Relaxed surfaces of Y2NiZn (P21/m)

Miller indices refer to the conventional cell with roughly a = 5.8 Å, b = 4.4 Å, c = 7.4 Å, beta = 112.0°. A slab's termination, or an adsorbate's site, needn't be the most stable one. Unless it was free, the lattice is the bulk crystal's, which may come from another functional.

A (103) slab (8 Ni, 16 Y and 8 Zn atoms), relaxed in r2SCAN with the first 16 atoms held:
32
Lattice="4.4005 0 0 0 21.3711 0 0 0 21.0612" pbc="T T F"
Y 1.1 3.784 9.486
Zn 1.1 6.885 9.622
Ni 3.3 8.412 9.553
Y 3.3 11.553 9.609
Y 1.1 14.632 9.616
Zn 3.3 19.299 9.604
Y 3.3 1.03 9.739
Ni 1.1 17.772 9.672
Y 1.1 9.303 11.322
Zn 3.3 3.447 11.44
Ni 3.3 13.932 11.389
Y 3.3 17.072 11.445
Ni 1.1 1.92 11.508
Zn 1.1 12.404 11.458
Y 1.1 20.151 11.452
Y 3.3 6.549 11.575
Zn 1.1 1.75 7.488
Zn 3.3 13.565 7.589
Ni 3.3 2.936 7.902
Y 1.1 19.937 7.896
Y 3.3 6.008 7.96
Y 1.1 9.283 7.958
Ni 1.1 12.339 8.078
Y 3.3 16.921 8.071
Y 1.1 14.783 12.99
Ni 3.3 19.365 12.983
Y 3.3 1.05 13.103
Y 1.1 4.325 13.101
Ni 1.1 7.396 13.159
Y 3.3 11.766 13.165
Zn 1.1 18.139 13.472
Zn 3.3 8.582 13.573

A (103) slab (8 Ni, 16 Y and 8 Zn atoms), relaxed in r2SCAN with the first 16 atoms held:
32
Lattice="4.4005 0 0 0 21.3711 0 0 0 21.0612" pbc="T T F"
Zn 1.1 1.75 6.238
Zn 3.3 13.565 6.339
Y 1.1 19.937 6.646
Ni 3.3 2.936 6.652
Y 3.3 6.008 6.71
Y 1.1 9.283 6.708
Ni 1.1 12.339 6.828
Y 3.3 16.921 6.821
Y 1.1 3.784 8.236
Ni 3.3 8.412 8.303
Zn 1.1 6.885 8.372
Y 3.3 11.553 8.359
Y 1.1 14.632 8.366
Ni 1.1 17.772 8.422
Zn 3.3 19.299 8.354
Y 3.3 1.03 8.489
Y 1.1 9.197 10.201
Zn 1.1 12.373 10.212
Y 3.3 17.097 10.239
Y 1.1 20.093 10.202
Zn 3.3 3.304 10.328
Y 3.3 6.366 10.277
Ni 3.3 13.869 10.329
Ni 1.1 1.84 10.401
Y 1.1 14.746 11.812
Ni 3.3 19.326 11.783
Y 3.3 0.892 11.934
Ni 1.1 7.174 11.903
Y 3.3 11.67 11.938
Y 1.1 4.206 11.96
Zn 3.3 8.356 12.345
Zn 1.1 18.146 12.287

A (103) slab with CH3 added as an adsorbate (1 C, 3 H, 16 Ni, 32 Y and 16 Zn atoms), relaxed in r2SCAN with the first 32 atoms held:
68
Lattice="8.801 0 0 0 21.3711 0 0 0 21.0612" pbc="T T F"
Zn 1.1 1.75 6.238
Zn 5.501 1.75 6.238
Zn 3.3 13.565 6.339
Zn 7.701 13.565 6.339
Y 1.1 19.937 6.646
Y 5.501 19.937 6.646
Ni 3.3 2.936 6.652
Ni 7.701 2.936 6.652
Y 3.3 6.008 6.71
Y 7.701 6.008 6.71
Y 1.1 9.283 6.708
Y 5.501 9.283 6.708
Ni 1.1 12.339 6.828
Ni 5.501 12.339 6.828
Y 3.3 16.921 6.821
Y 7.701 16.921 6.821
Y 1.1 3.784 8.236
Y 5.501 3.784 8.236
Ni 3.3 8.412 8.303
Ni 7.701 8.412 8.303
Zn 1.1 6.885 8.372
Zn 5.501 6.885 8.372
Y 3.3 11.553 8.359
Y 7.701 11.553 8.359
Y 1.1 14.632 8.366
Y 5.501 14.632 8.366
Ni 1.1 17.772 8.422
Ni 5.501 17.772 8.422
Zn 3.3 19.299 8.354
Zn 7.701 19.299 8.354
Y 3.3 1.03 8.489
Y 7.701 1.03 8.489
Zn 1.1 12.361 10.047
Y 1.1 9.195 10.187
Y 5.501 9.211 10.213
Y 3.297 17.089 10.247
Y 7.704 17.089 10.247
Y 1.1 20.082 10.21
Y 5.501 20.091 10.205
Zn 3.302 3.308 10.32
Zn 7.699 3.308 10.32
Y 3.302 6.375 10.283
Y 7.699 6.375 10.283
Zn 5.5 12.356 10.294
Ni 3.284 13.86 10.337
Ni 7.717 13.86 10.337
Ni 1.1 1.834 10.4
Ni 5.501 1.839 10.398
Y 5.501 14.753 11.804
Ni 3.298 19.322 11.788
Ni 7.703 19.322 11.788
Y 3.302 0.889 11.932
Y 7.699 0.889 11.932
Y 1.1 4.195 11.944
Ni 1.1 7.19 11.912
Ni 5.501 7.186 11.893
Y 1.1 14.673 11.863
Y 5.501 4.205 11.953
Y 3.132 11.734 11.981
Y 7.869 11.733 11.981
Zn 3.287 8.415 12.322
Zn 7.714 8.416 12.323
Zn 1.1 18.102 12.276
Zn 5.501 18.122 12.272
C 1.098 12.721 13.68
H 0.247 12.202 14.163
H 1.94 12.189 14.164
H 1.105 13.676 14.24

A (103) slab with CH3 added as an adsorbate (1 C, 3 H, 16 Ni, 32 Y and 16 Zn atoms), relaxed in r2SCAN with the first 32 atoms held:
68
Lattice="8.801 0 0 0 21.3711 0 0 0 21.0612" pbc="T T F"
Zn 1.1 1.75 6.238
Zn 5.501 1.75 6.238
Zn 3.3 13.565 6.339
Zn 7.701 13.565 6.339
Y 1.1 19.937 6.646
Y 5.501 19.937 6.646
Ni 3.3 2.936 6.652
Ni 7.701 2.936 6.652
Y 3.3 6.008 6.71
Y 7.701 6.008 6.71
Y 1.1 9.283 6.708
Y 5.501 9.283 6.708
Ni 1.1 12.339 6.828
Ni 5.501 12.339 6.828
Y 3.3 16.921 6.821
Y 7.701 16.921 6.821
Y 1.1 3.784 8.236
Y 5.501 3.784 8.236
Ni 3.3 8.412 8.303
Ni 7.701 8.412 8.303
Zn 1.1 6.885 8.372
Zn 5.501 6.885 8.372
Y 3.3 11.553 8.359
Y 7.701 11.553 8.359
Y 1.1 14.632 8.366
Y 5.501 14.632 8.366
Ni 1.1 17.772 8.422
Ni 5.501 17.772 8.422
Zn 3.3 19.299 8.354
Zn 7.701 19.299 8.354
Y 3.3 1.03 8.489
Y 7.701 1.03 8.489
Y 1.094 9.204 10.211
Y 5.518 9.198 10.198
Zn 1.106 12.363 10.172
Zn 5.531 12.374 10.217
Y 3.264 17.095 10.245
Y 7.688 17.077 10.245
Y 1.096 20.079 10.213
Y 5.496 20.084 10.206
Zn 3.301 3.303 10.32
Zn 7.7 3.303 10.325
Y 3.302 6.365 10.273
Y 7.702 6.369 10.281
Ni 3.267 13.843 10.346
Ni 7.675 13.904 10.285
Ni 1.099 1.832 10.4
Ni 5.499 1.834 10.399
Y 5.411 14.76 11.783
Ni 3.282 19.315 11.793
Ni 7.689 19.315 11.787
Y 3.298 0.883 11.931
Y 7.694 0.883 11.933
Ni 1.097 7.171 11.899
Ni 5.511 7.174 11.894
Y 3.356 11.619 11.881
Y 1.015 14.651 11.928
Y 1.102 4.193 11.951
Y 5.5 4.196 11.955
Y 7.772 11.866 12.083
Zn 3.304 8.364 12.328
Zn 7.706 8.401 12.337
Zn 1.083 18.102 12.286
Zn 5.483 18.117 12.271
C 0.137 13.126 13.857
H 0.494 12.148 14.23
H 7.901 13.228 14.247
H 0.696 13.847 14.473
